Relaxed surfaces of ZrTaC2 (R-3m)

Miller indices refer to the conventional cell with roughly a = 3.2 Å, c = 15.9 Å. A slab's termination, or an adsorbate's site, needn't be the most stable one. Unless it was free, the lattice is the bulk crystal's, which may come from another functional.

A (10-14) slab (8 C, 4 Ta and 4 Zr atoms), relaxed in RPBE:
16
Lattice="3.25 0 0 0 6.5224 0 0 0 21.9911" pbc="T T F"
C 0 3.379 7.5
C 0 6.484 7.544
Zr 1.625 1.658 7.596
Ta 1.625 4.93 7.709
C 1.625 1.601 9.835
C 1.625 4.968 9.769
Ta 0 0.054 9.886
Zr 0 3.255 9.886
Ta 1.625 1.61 12.105
Zr 1.625 4.932 12.105
C 0 0.063 12.157
C 0 3.218 12.222
Ta 0 3.256 14.282
Zr 0 0.006 14.395
C 1.625 1.703 14.447
C 1.625 4.807 14.491

A (10-14) slab with H added as an adsorbate (16 C, 1 H, 8 Ta and 8 Zr atoms), relaxed in RPBE with the first 16 atoms held:
33
Lattice="6.5001 0 0 0 6.5224 0 0 0 21.9911" pbc="T T F"
C 0 3.379 6.25
C 3.25 3.379 6.25
Zr 1.625 1.658 6.346
Zr 4.875 1.658 6.346
C 0 6.484 6.294
C 3.25 6.484 6.294
Ta 1.625 4.93 6.459
Ta 4.875 4.93 6.459
C 1.625 4.968 8.519
C 4.875 4.968 8.519
Ta 0 0.054 8.636
Ta 3.25 0.054 8.636
C 1.625 1.601 8.585
C 4.875 1.601 8.585
Zr 0 3.255 8.636
Zr 3.25 3.255 8.636
Ta 1.625 1.606 10.844
Ta 4.875 1.611 10.836
Zr 4.875 4.935 10.842
C 0.003 0.058 10.895
C 3.247 0.058 10.895
Zr 1.625 4.932 10.851
C 0.001 3.22 10.963
C 3.249 3.22 10.963
Ta 3.289 3.218 13.01
Ta 6.461 3.218 13.01
Zr 3.271 0.029 13.112
Zr 6.478 0.029 13.112
C 1.625 1.689 13.198
C 4.875 1.689 13.21
C 4.875 4.786 13.244
C 1.625 4.793 13.323
H 1.622 5.122 14.404
